Relaxed structures from a DFT study of MoH2 adsorbed on Mo/Si-terminated tetragonal MoSi2(110)

They can include metastable forms and reference structures, such as a clean host or a free molecule. Learned potentials proposed many of the starting structures, and made any amorphous part.

A slab (H2Mo29Si56), relaxed in rev-vdW-DF2 with the first 42 atoms held:
87
Lattice="12.0174 0 0 -6.0044 10.4182 0 0 0 22.5" pbc="T T F"
Si 10.746 0.245 6
Mo 8.155 0.744 6
Si 5.564 1.243 6
Si 3.021 1.733 6
Mo 0.43 2.232 6
Si 9.857 2.732 6
Si 7.314 3.222 6
Mo 4.723 3.721 6
Si 2.132 4.22 6
Si -0.411 4.71 6
Mo -3.002 5.209 6
Si 6.424 5.708 6
Si 3.881 6.198 6
Mo 1.29 6.697 6
Si -1.301 7.197 6
Si -3.844 7.686 6
Mo 5.583 8.186 6
Si 2.992 8.685 6
Si 0.449 9.175 6
Mo -2.142 9.674 6
Si -4.733 10.173 6
Mo 0 0 8.274
Si 9.426 0.499 8.274
Si 6.884 0.989 8.274
Mo 4.293 1.488 8.274
Si 1.702 1.988 8.274
Si -0.841 2.477 8.274
Mo 8.585 2.977 8.274
Si 5.994 3.476 8.274
Si 3.451 3.966 8.274
Mo 0.86 4.465 8.274
Si -1.731 4.964 8.274
Si 7.744 5.454 8.274
Mo 5.153 5.953 8.274
Si 2.562 6.452 8.274
Si 0.019 6.942 8.274
Mo -2.572 7.441 8.274
Si 6.854 7.941 8.274
Si 4.312 8.431 8.274
Mo 1.721 8.93 8.274
Si -0.871 9.429 8.274
Si -3.413 9.919 8.274
Mo 8.158 0.756 10.527
Mo 0.437 2.243 10.545
Mo 4.722 3.721 10.524
Mo 9.009 5.199 10.545
Mo 1.288 6.686 10.528
Mo 5.581 8.17 10.501
Mo -2.139 9.689 10.5
Si 10.747 0.225 10.557
Si 5.572 1.246 10.569
Si 3.023 1.739 10.564
Si 9.862 2.731 10.594
Si 7.315 3.219 10.573
Si 2.13 4.223 10.572
Si -0.417 4.71 10.593
Si 6.423 5.702 10.565
Si 3.873 6.196 10.57
Si -1.3 7.216 10.556
Si -3.852 7.695 10.553
Si 2.992 8.673 10.556
Si 0.45 9.188 10.556
Si -4.724 10.164 10.553
Mo 4.299 1.507 12.712
Mo 5.147 5.934 12.712
Mo -2.589 7.512 12.7
Mo 1.721 8.931 12.698
Mo 6.033 10.347 12.699
Si 9.394 0.418 12.825
Si 1.725 1.943 12.83
Si -0.811 2.226 12.831
Mo 8.666 2.973 12.824
Si 5.999 3.452 12.829
Si 3.445 3.989 12.83
Mo 0.779 4.466 12.825
Si -1.764 5.212 12.833
Si 7.72 5.498 12.832
Si 0.052 7.026 12.825
Si 6.821 7.896 12.819
Si 4.329 8.396 12.815
Si -0.886 9.463 12.813
Si -3.38 9.963 12.818
Si 6.931 1.017 12.852
Si 2.515 6.427 12.854
Mo -1.268 3.724 14.536
H 8.929 3.167 14.678
H 0.555 4.288 14.678

A slab (H2Mo29Si56), relaxed in rev-vdW-DF2 with the first 42 atoms held:
87
Lattice="12.0174 0 0 -6.0044 10.4182 0 0 0 22.5" pbc="T T F"
Si 10.746 0.245 6
Mo 8.155 0.744 6
Si 5.564 1.243 6
Si 3.021 1.733 6
Mo 0.43 2.232 6
Si 9.857 2.732 6
Si 7.314 3.222 6
Mo 4.723 3.721 6
Si 2.132 4.22 6
Si -0.411 4.71 6
Mo -3.002 5.209 6
Si 6.424 5.708 6
Si 3.881 6.198 6
Mo 1.29 6.697 6
Si -1.301 7.197 6
Si -3.844 7.686 6
Mo 5.583 8.186 6
Si 2.992 8.685 6
Si 0.449 9.175 6
Mo -2.142 9.674 6
Si -4.733 10.173 6
Mo 0 0 8.274
Si 9.426 0.499 8.274
Si 6.884 0.989 8.274
Mo 4.293 1.488 8.274
Si 1.702 1.988 8.274
Si -0.841 2.477 8.274
Mo 8.585 2.977 8.274
Si 5.994 3.476 8.274
Si 3.451 3.966 8.274
Mo 0.86 4.465 8.274
Si -1.731 4.964 8.274
Si 7.744 5.454 8.274
Mo 5.153 5.953 8.274
Si 2.562 6.452 8.274
Si 0.019 6.942 8.274
Mo -2.572 7.441 8.274
Si 6.854 7.941 8.274
Si 4.312 8.431 8.274
Mo 1.721 8.93 8.274
Si -0.871 9.429 8.274
Si -3.413 9.919 8.274
Mo 8.153 0.728 10.524
Mo 0.434 2.255 10.536
Mo 4.731 3.716 10.507
Mo 9.009 5.207 10.507
Si 3.897 6.194 10.541
Si -1.317 7.199 10.54
Mo 5.586 8.187 10.51
Mo -2.149 9.676 10.509
Si 10.742 0.248 10.571
Si 5.57 1.238 10.57
Si 3.016 1.737 10.575
Si 9.863 2.728 10.573
Si 7.313 3.213 10.567
Si 2.139 4.227 10.578
Si -0.415 4.72 10.577
Si 6.441 5.701 10.556
Mo 1.29 6.694 10.551
Si -3.862 7.692 10.556
Si 2.992 8.678 10.586
Si 0.447 9.169 10.589
Si -4.733 10.18 10.571
Mo -0.002 0.019 12.713
Mo 4.296 1.485 12.71
Mo 8.586 2.954 12.708
Mo 5.179 5.938 12.69
Mo -2.601 7.443 12.69
Si 9.383 0.493 12.835
Si 6.926 0.96 12.84
Si 5.985 3.464 12.831
Si 3.519 3.928 12.816
Mo 0.871 4.515 12.846
Si -1.803 4.947 12.822
Si 7.78 5.431 12.844
Si 2.744 6.432 12.814
Si -0.158 6.996 12.808
Si 6.815 7.954 12.847
Si 4.387 8.444 12.827
Mo 1.713 8.884 12.843
Si -0.943 9.463 12.826
Si -3.402 9.923 12.833
Si 1.665 2.008 12.855
Si -0.802 2.478 12.855
Mo 1.258 6.559 14.609
H 0.929 4.683 14.716
H 1.609 8.427 14.683
